Relaxed structures from a DFT study of gaseous SnMe2(SiH3); name: dimethyl(silyl)tin

They can include metastable forms and fragments. An ion may have rearranged or come apart. Learned potentials proposed many of the starting structures.

The neutral form of SnMe2(SiH3) (2 C, 9 H, 1 Si and 1 Sn atoms, doublet), relaxed in ωB97X-D3(BJ):
13
pbc="F F F"
Sn 0.081 0.408 0.7
C -1.166 -1.279 1.169
H -1.487 -1.765 0.234
H -2.061 -0.954 1.719
H -0.623 -2.014 1.78
C -1.076 1.695 -0.575
H -1.971 2.056 -0.046
H -0.485 2.562 -0.902
H -1.399 1.132 -1.465
Si 2.21 -0.346 -0.476
H 3.058 0.832 -0.802
H 2.989 -1.252 0.41
H 1.929 -1.076 -1.746

The cation of SnMe2(SiH3) (2 C, 9 H, 1 Si and 1 Sn atoms, charge +1, singlet), relaxed in ωB97X-D3(BJ):
13
pbc="F F F"
Sn -0.035 0.06 0.023
C -1.017 1.118 -1.505
H -1.843 0.486 -1.874
H -0.341 1.33 -2.345
H -1.445 2.049 -1.108
C -0.86 0.378 1.929
H -0.536 1.375 2.274
H -0.525 -0.377 2.652
H -1.958 0.384 1.86
Si 1.929 -1.512 -0.423
H 2.714 -1.56 0.828
H 2.659 -0.939 -1.572
H 1.259 -2.794 -0.74

The anion of SnMe2(SiH3) (2 C, 9 H, 1 Si and 1 Sn atoms, charge -1, singlet), relaxed in ωB97X-D3(BJ):
13
pbc="F F F"
Sn 0.098 0.697 1.197
C -1.057 -1.206 1.115
H -1.172 -1.561 0.076
H -2.064 -1.049 1.541
H -0.563 -1.999 1.702
C -0.978 1.606 -0.528
H -1.978 1.945 -0.207
H -0.435 2.485 -0.919
H -1.104 0.881 -1.35
Si 1.961 -0.269 -0.364
H 2.939 0.74 -0.918
H 2.877 -1.292 0.264
H 1.476 -0.978 -1.608
